Relaxed point defects in Ag2MgSiS4 (Pc)

Each is one defect in a periodic cell, named by the atoms that it adds and removes. Nearby atoms may have rearranged, and its site needn't be the most stable one. Unless it was free, the lattice is the bulk crystal's, which may come from another functional.

Mg in place of one Ag atom (Ag15Mg9S32Si8, charge +1), loosely relaxed in r2SCAN:
64
Lattice="-6.4818 6.7288 7.9117 6.4818 6.7288 -7.9117 -6.5601 6.7288 -7.9276" pbc="T T T"
S -2.212 14.79 -11.95
S 0.63 12.683 -11.872
S 0.601 8.956 -10.149
Mg -0.05 11.316 -9.963
Ag -3.404 8.893 -9.925
Ag 3.108 8.875 -9.909
Mg -3.313 15.6 -9.933
S -2.512 11.327 -9.736
S -5.431 12.187 -8.039
Si -3.312 12.23 -7.989
S 1.103 12.182 -8.012
S -2.638 14.303 -7.966
S -5.422 18.86 -8.009
S -2.592 7.488 -7.942
S 3.947 7.506 -7.921
Ag -6.546 7.718 -7.92
Ag -0.039 7.725 -7.928
Ag -6.569 14.485 -7.909
S -2.645 11.247 -6.222
Mg 3.204 8.873 -6.06
Mg -3.286 8.86 -6.025
Ag -6.654 11.313 -5.976
Ag -0.137 11.331 -5.961
Mg -3.311 15.603 -5.955
Ag -6.663 18.037 -5.945
S 0.767 8.902 -5.766
S -5.756 15.627 -5.751
S -5.755 8.893 -5.747
S -8.661 14.727 -4.054
Ag 3.231 5.718 -3.988
S 0.695 5.937 -3.952
Si 0.024 7.95 -4.019
Si -6.521 7.968 -3.993
S -2.099 8.068 -4.036
S -5.832 12.661 -3.978
S 0.699 12.655 -3.953
Si -6.532 14.676 -4.006
S -2.127 14.726 -4.043
Ag -3.29 5.779 -3.948
Ag -3.287 12.448 -3.947
S 0.648 2.227 -2.22
S -5.909 8.968 -2.217
S 0.78 8.965 -2.246
Mg -0.044 4.578 -2.055
Mg -6.525 11.344 -2.063
Mg -0.031 11.329 -2.052
Ag -3.395 8.861 -1.976
S -2.49 4.572 -1.809
S -9.014 11.213 -1.789
S -2.473 11.271 -1.792
Si -3.249 5.512 -0.052
S -5.377 12.16 -0.093
S -2.544 7.524 0.001
Ag -6.529 7.739 0.023
Si -9.786 12.213 -0.023
Si -3.247 12.225 -0.046
S -2.598 4.493 1.714
S -9.117 11.225 1.742
S -2.6 11.22 1.728
Mg -3.261 8.856 1.917
Ag -6.605 11.299 1.965
S -5.712 8.888 2.171
Ag -3.238 5.706 3.946
Si -6.479 7.943 3.922

Mg in place of one Si atom (Ag16Mg9S32Si7, charge -1, atomic moments summing to 0.7 μB), relaxed in r2SCAN:
64
Lattice="-6.4818 6.7288 7.9117 6.4818 6.7288 -7.9117 -6.5601 6.7288 -7.9276" pbc="T T T"
S -2.399 14.75 -11.968
S 0.701 12.395 -11.903
Ag -3.317 12.455 -11.87
S 0.628 8.887 -10.138
Mg -0.015 11.261 -9.984
Ag -3.403 8.887 -9.918
Ag 3.135 8.868 -9.898
Ag -3.464 15.613 -9.924
S -2.486 11.292 -9.701
S -2.57 7.5 -7.955
S -5.392 12.209 -8.038
S 1.122 12.152 -8.012
Si -3.267 12.252 -7.965
S -5.408 18.865 -8.017
S 3.96 7.547 -7.88
Ag -6.529 7.71 -7.921
Ag -0.056 7.774 -7.897
S -2.571 14.264 -7.943
S -2.602 11.278 -6.187
Mg -3.281 8.907 -6.079
Mg 3.137 8.882 -5.975
S -5.637 8.973 -5.995
Ag -6.625 11.258 -5.984
Mg -3.272 15.592 -6.029
Ag -6.642 17.94 -5.969
Ag -0.109 11.386 -5.947
S -5.712 15.531 -5.761
S 0.689 8.934 -5.748
S -2.176 7.999 -4.075
S -8.641 14.772 -4.074
S -2.119 14.76 -4.06
Ag -3.321 5.704 -3.958
Mg -6.49 7.943 -4.026
Si -0.054 7.956 -4.004
Ag -9.778 12.47 -3.967
Ag -3.32 12.479 -3.962
Si -6.513 14.635 -4.003
S 0.654 5.944 -3.949
S -5.867 12.608 -3.947
S 0.711 12.683 -3.935
S 0.65 2.243 -2.231
S 0.572 8.972 -2.227
Mg -0.009 4.598 -2.03
Ag -3.395 8.921 -2.039
S -5.84 9.062 -2.012
Mg -6.518 11.315 -1.96
Mg -0.032 11.343 -2.047
S -2.445 4.556 -1.771
S -8.995 11.287 -1.818
S -2.473 11.341 -1.792
Si -9.762 12.223 -0.071
Si -3.236 5.502 -0.033
S -2.546 7.522 -0.023
Ag -0.012 7.728 0
Ag -6.501 7.75 0.008
S -5.356 12.259 -0.041
Si -3.235 12.272 -0.029
S -2.596 4.507 1.74
S -9.086 11.217 1.693
S -2.581 11.225 1.719
Mg -3.245 8.866 1.881
Ag -6.579 11.291 1.958
S -5.687 8.888 2.176
Si -6.471 7.966 3.92

Si in place of one S atom (Ag16Mg8S31Si9, charge -2), loosely relaxed in r2SCAN:
64
Lattice="-6.4818 6.7288 7.9117 6.4818 6.7288 -7.9117 -6.5601 6.7288 -7.9276" pbc="T T T"
S -2.236 14.61 -11.896
S 0.605 12.551 -11.773
Ag 3.033 8.936 -9.966
S 0.529 8.973 -10.043
Ag -3.473 15.629 -9.971
Ag -3.478 8.859 -9.891
Mg -0.139 11.306 -9.872
S -2.59 11.304 -9.697
S 3.862 7.481 -8.058
S -5.372 18.813 -8.15
S -2.497 7.48 -8
S 1.08 12.228 -7.99
S -5.442 12.213 -7.933
Si -3.318 12.264 -7.938
S -2.655 14.291 -7.921
Ag -6.594 14.494 -7.821
Ag -6.541 7.628 -7.749
Ag 0.025 7.61 -7.643
S -2.538 11.256 -6.226
Mg -3.301 8.88 -6.12
Ag -0.02 11.074 -6.001
Mg -3.347 15.645 -6.024
Ag -6.652 18.269 -6.027
Si -5.816 8.953 -5.834
S 0.995 8.805 -5.663
Ag -6.643 11.209 -5.708
S -5.785 15.755 -5.712
S -2.106 8.028 -4.154
S -8.675 14.829 -4.066
S -2.163 14.785 -4.084
Ag 3.148 5.656 -4.02
Si -6.546 7.898 -3.987
Si 0.023 7.938 -4.023
Ag -3.245 12.427 -4.03
S 0.645 12.683 -4.022
S -5.792 12.809 -3.967
Si -6.54 14.791 -3.964
S 0.618 5.875 -3.903
Ag -3.372 5.862 -3.796
S 0.587 2.196 -2.21
S 0.58 8.926 -2.199
Mg -6.504 11.224 -2.242
Ag -3.441 8.802 -2.135
S -5.937 8.863 -2.124
Mg -0.052 11.289 -2.145
Mg -0.01 4.57 -1.948
S -2.496 11.231 -1.866
S -8.954 11.273 -1.866
S -2.469 4.577 -1.737
S -5.401 12.049 -0.207
Si -9.73 12.217 -0.116
Si -3.28 12.212 -0.133
Si -3.273 5.54 -0.007
S -2.585 7.564 -0.038
Ag -6.602 7.771 0.092
S -2.596 11.233 1.646
S -9.143 11.26 1.697
Mg -1.943 2.202 1.775
S -2.673 4.592 1.776
Mg -3.269 8.891 1.878
Ag -6.639 11.396 1.915
S -5.712 8.947 2.184
Si -6.512 7.978 3.903
Ag -3.281 5.793 4.005

Si in place of one S atom (Ag16Mg8S31Si9, charge -1, atomic moments summing to 0.5 μB), relaxed in r2SCAN:
64
Lattice="-6.4818 6.7288 7.9117 6.4818 6.7288 -7.9117 -6.5601 6.7288 -7.9276" pbc="T T T"
S 0.632 12.593 -11.798
S -2.246 14.621 -11.844
S 0.546 8.887 -10.106
Ag 3.039 8.925 -9.991
Ag -3.419 8.84 -9.906
Mg -0.086 11.25 -9.927
Ag -3.483 15.63 -9.901
S -2.534 11.278 -9.693
S -2.484 7.502 -7.972
S 3.859 7.495 -8.036
S -5.405 12.22 -8.016
S 1.079 12.177 -8.007
S -5.419 18.987 -8.047
Si -3.273 12.251 -7.948
S -2.605 14.272 -7.923
Ag 0.034 7.665 -7.615
S -2.569 11.265 -6.196
Mg -3.257 8.888 -6.095
Mg 4.312 8.908 -6.091
Ag -0.052 11.116 -5.977
Ag -6.687 11.229 -6.035
Mg -3.316 15.62 -6.028
Ag -6.619 18.109 -5.97
Si -5.819 8.894 -5.857
S 1.027 8.863 -5.653
S -5.762 15.641 -5.745
S -2.081 8.044 -4.133
S -8.673 14.784 -4.098
S -2.157 14.753 -4.08
Ag 3.173 5.628 -3.972
Si 0.051 7.979 -4.019
Ag -3.306 12.432 -3.977
S -5.867 12.648 -4.019
S 0.635 12.665 -3.985
Si -6.544 14.678 -4.008
S 0.65 5.919 -3.928
Si -6.574 7.907 -3.943
Ag -9.878 12.533 -3.859
Ag -3.325 5.847 -3.83
S 0.644 2.251 -2.283
S -5.914 8.935 -2.156
S 0.59 8.961 -2.182
Ag -3.409 8.833 -2.123
Mg -6.556 11.289 -2.101
Mg -0.022 4.602 -2.014
Mg -0.032 11.329 -2.05
S -9.01 11.282 -1.803
S -2.485 11.254 -1.826
S -2.469 4.558 -1.746
S -5.39 12.093 -0.132
Si -3.264 12.207 -0.085
Si -9.762 12.257 -0.058
Ag -0.041 1.146 -0.028
Si -3.277 5.522 -0.02
S -2.595 7.546 -0.05
Ag -6.552 7.738 0.034
Ag -0.054 7.745 0.05
S -2.577 11.226 1.687
S -9.169 11.259 1.734
S -2.683 4.597 1.795
Mg -3.278 8.881 1.865
Ag -6.663 11.361 1.955
S -5.724 8.919 2.15
Si -6.509 7.958 3.879

Si in place of one Ag atom (Ag15Mg8S32Si9, charge +3), loosely relaxed in r2SCAN:
64
Lattice="-6.4818 6.7288 7.9117 6.4818 6.7288 -7.9117 -6.5601 6.7288 -7.9276" pbc="T T T"
S -2.195 14.709 -12.055
S 0.676 12.672 -12.012
S 0.625 9.064 -10.125
Mg -0.082 11.42 -10.025
Ag 3.093 8.942 -9.852
Ag -3.315 15.511 -9.907
Ag -3.404 8.945 -9.843
S -2.52 11.327 -9.716
S 1.085 12.258 -8.066
S -5.578 19.068 -8.099
S 4.306 7.4 -7.976
S -5.377 12.133 -7.999
S -2.516 7.549 -7.935
Ag 0.064 7.811 -7.93
Si -3.253 12.245 -7.938
S -2.512 14.252 -7.866
S -5.919 8.706 -6.311
S -2.628 11.215 -6.171
Mg -3.294 8.879 -6.051
Mg 3.292 8.907 -6.065
Ag -0.108 11.245 -6.04
Ag -6.824 11.88 -5.989
Mg -3.296 15.568 -5.964
Ag -6.646 17.952 -6.006
S 0.865 8.871 -5.756
S -5.741 15.618 -5.766
Si -6.582 7.898 -4.255
S -2.07 8.077 -4.109
S 0.664 5.86 -4.011
Si 0.05 7.904 -4.027
Ag -3.315 12.4 -3.977
S 0.707 12.587 -3.952
S -8.657 14.822 -3.991
Si -6.523 14.765 -3.966
Ag 3.188 5.719 -3.935
Ag -9.765 12.538 -3.932
S -5.822 12.763 -3.913
S -2.172 14.7 -3.938
Ag -3.282 5.881 -3.83
S -5.616 9.237 -2.995
S 0.732 8.831 -2.214
Mg -0.057 11.112 -2.172
Mg -6.57 11.333 -2.103
Mg -0.047 4.695 -1.992
Ag -3.395 8.669 -1.991
S 0.564 2.017 -1.862
S -2.468 11.159 -1.862
S -2.475 4.589 -1.765
S -9.061 11.277 -1.785
S -5.281 12.223 -0.163
Si 0.024 0.823 -0.092
Si -3.17 12.034 -0.095
Si -3.274 5.546 -0.028
S -2.569 7.553 0.04
Ag -0.029 7.663 0.034
Si -9.687 12.302 -0.048
Ag -6.604 7.474 0.843
S -2.639 4.541 1.744
S -2.577 11.194 1.735
S -9.244 11.267 1.73
Ag -6.727 11.449 1.794
Mg -3.277 8.84 1.975
S -5.684 9.056 2.588
Si -6.557 7.809 4.056

Si in place of one Ag atom (Ag15Mg8S32Si9, charge +2, atomic moments summing to 0.6 μB), loosely relaxed in r2SCAN:
64
Lattice="-6.4818 6.7288 7.9117 6.4818 6.7288 -7.9117 -6.5601 6.7288 -7.9276" pbc="T T T"
S 0.672 12.683 -12.027
S -2.134 14.766 -11.985
Ag -3.318 12.498 -11.85
S 0.593 9.078 -10.133
Mg -0.106 11.431 -10.047
Ag 3.069 8.965 -9.86
Ag -3.339 15.564 -9.853
Ag -3.372 8.847 -9.768
S -2.542 11.29 -9.713
S 1.064 12.203 -8.06
S -5.413 12.157 -8.015
S 3.932 7.558 -7.895
Ag 0.072 7.785 -7.928
Si -3.288 12.205 -7.938
S -2.496 7.501 -7.824
S -2.548 14.214 -7.849
S -6.002 8.611 -6.473
S -2.675 11.156 -6.179
Ag -6.648 18.047 -6.121
Ag -0.152 11.261 -5.981
Ag -6.829 11.833 -5.996
Mg -3.433 8.824 -5.948
Mg 3.218 8.931 -5.949
Mg -3.315 15.54 -5.941
S -5.766 15.679 -5.77
S 0.799 8.879 -5.721
Si -6.539 7.916 -4.402
Ag -3.265 5.793 -3.98
S 0.707 5.88 -3.959
Si 0.021 7.903 -3.989
S -2.095 8.045 -4.03
Ag -3.276 12.425 -4.008
S -5.797 12.801 -3.961
S -8.666 14.816 -3.991
Si -6.532 14.79 -3.979
Ag -9.771 12.509 -3.87
S 0.701 12.595 -3.919
S -2.142 14.727 -3.929
S -5.395 9.339 -3.364
S 0.715 8.872 -2.197
Mg -6.441 11.276 -2.19
Mg -0.033 11.174 -2.068
Mg -0.054 4.626 -2.002
S 0.59 2.056 -1.912
Ag -3.36 8.828 -1.903
S -2.491 4.616 -1.786
S -8.884 11.252 -1.79
S -2.464 11.29 -1.813
Si -0.115 0.632 -0.238
S -5.357 12.148 -0.161
S -11.809 12.231 -0.193
Si -3.238 12.193 -0.063
Si -3.293 5.538 -0.035
S -2.603 7.555 0.05
Ag -0.049 7.715 0.046
Si -9.588 12.215 -0.028
Ag -6.655 7.403 0.856
S -2.588 11.261 1.729
S -2.657 4.555 1.752
S -9.102 11.174 1.752
Ag -6.609 11.368 1.896
Mg -3.242 8.892 1.974
S -5.659 8.993 2.514
Si -6.519 7.845 4.074

Si in place of one Mg atom (Ag16Mg7S32Si9, charge +2), relaxed in r2SCAN:
64
Lattice="-6.4818 6.7288 7.9117 6.4818 6.7288 -7.9117 -6.5601 6.7288 -7.9276" pbc="T T T"
S -2.038 14.886 -12.018
S 0.692 12.652 -11.891
S 0.598 8.945 -10.174
Ag -3.368 8.895 -9.967
Mg -0.031 11.311 -9.977
Ag 3.106 8.845 -9.915
Ag -3.363 15.595 -9.883
S -2.508 11.298 -9.849
S -5.436 12.084 -8.083
Si -3.333 12.108 -8.089
Ag -0.025 7.791 -7.957
S 1.127 12.122 -8.007
S 3.965 7.514 -7.91
S -2.595 14.095 -7.876
Ag -6.539 14.398 -7.925
S -5.457 18.92 -7.93
S -2.667 7.657 -7.758
S -2.651 10.932 -6.284
Si -3.259 8.855 -6.025
Mg 3.266 8.895 -6.049
Ag -6.602 11.327 -5.983
Mg -3.331 15.562 -6.034
Ag -0.146 11.344 -5.931
Ag -6.709 17.972 -5.916
S -5.449 8.864 -5.767
S 0.804 8.948 -5.827
S -5.772 15.584 -5.775
S -2.239 8.167 -4.229
Si 0.048 8.017 -4.106
S -8.663 14.67 -4.063
S -2.112 14.794 -4.094
Ag 3.205 5.916 -3.982
S 0.617 5.987 -4.033
S -5.817 12.624 -3.958
Si -6.538 14.641 -4.019
Ag -3.257 5.776 -3.909
Si -6.41 7.933 -3.937
S 0.664 12.648 -3.949
Ag -3.399 12.788 -3.397
S 0.685 2.246 -2.277
S 0.609 8.956 -2.285
S -5.852 8.961 -2.18
Mg -0.054 4.582 -2.134
Ag -3.372 8.849 -1.991
Mg -6.549 11.331 -2.013
Mg -0.001 11.341 -2.014
S -2.481 4.553 -1.823
S -2.438 11.238 -1.696
S -9.018 11.407 -1.718
Ag -0.001 1.02 -0.139
Si -3.226 5.503 -0.062
S -5.372 12.215 -0.082
S -2.523 7.517 -0.032
Ag -6.542 7.641 0.046
Si -3.237 12.227 0.021
Si -9.834 12.219 0.064
S -2.531 4.502 1.702
S -9.124 11.23 1.789
S -2.645 11.247 1.817
Mg -3.235 8.85 1.905
Ag -6.6 11.242 1.904
S -5.692 8.863 2.128
Ag -3.283 5.668 3.914
Si -6.469 7.947 3.884

Si in place of one Mg atom (Ag16Mg7S32Si9, charge +1, atomic moments summing to 0.6 μB), relaxed in r2SCAN:
64
Lattice="-6.4818 6.7288 7.9117 6.4818 6.7288 -7.9117 -6.5601 6.7288 -7.9276" pbc="T T T"
S 0.668 12.702 -11.911
S -2.169 14.798 -11.941
S 0.596 8.966 -10.159
Mg -0.034 11.341 -10.003
Ag -3.394 8.857 -9.936
Ag 3.107 8.863 -9.931
S -2.499 11.262 -9.807
Ag -3.335 15.624 -9.803
S -5.421 12.109 -8.059
Si -3.307 12.093 -8.039
S 1.104 12.148 -8.017
S -5.416 18.948 -7.987
S 3.934 7.508 -7.928
Ag 0.018 7.762 -7.906
S -2.568 14.091 -7.858
Ag -6.557 14.416 -7.917
S -2.583 7.623 -7.823
S -2.668 10.925 -6.267
Mg -3.318 15.58 -6.055
Si -3.321 8.779 -5.99
Mg 3.302 8.884 -6.023
Ag -0.159 11.264 -5.967
Ag -6.655 11.375 -5.971
Ag -6.652 18.018 -5.959
S 0.863 8.901 -5.756
S -5.815 8.956 -5.812
S -5.759 15.61 -5.773
S -2.066 8.125 -4.206
S -8.658 14.711 -4.072
S -2.117 14.796 -4.104
Ag 3.232 5.772 -3.975
S 0.689 5.927 -3.973
Si -6.526 7.978 -4.016
Si 0.119 7.97 -4.006
S 0.65 12.632 -3.985
S -5.818 12.664 -3.962
Si -6.531 14.679 -4.014
Ag -3.27 5.855 -3.925
Ag -3.387 12.76 -3.451
S 0.661 2.208 -2.254
S -5.867 8.975 -2.248
S 0.694 8.966 -2.206
Mg -0.042 4.558 -2.087
Ag -3.371 8.816 -2.102
Mg -6.533 11.333 -2.041
Mg 0.012 11.33 -2.029
S -2.489 4.57 -1.83
S -2.435 11.23 -1.724
S -8.989 11.39 -1.748
Si -3.248 5.515 -0.07
S -2.548 7.532 -0.059
S -5.367 12.171 -0.085
Ag -0.024 1.043 -0.024
Ag -6.51 7.711 -0.014
Si -3.234 12.215 -0.004
Si -9.786 12.254 0.024
S -2.583 4.525 1.705
S -9.127 11.246 1.769
S -2.599 11.224 1.771
Mg -3.24 8.849 1.887
Ag -6.608 11.271 1.943
S -5.692 8.872 2.139
Ag -3.286 5.707 3.942
Si -6.472 7.937 3.886
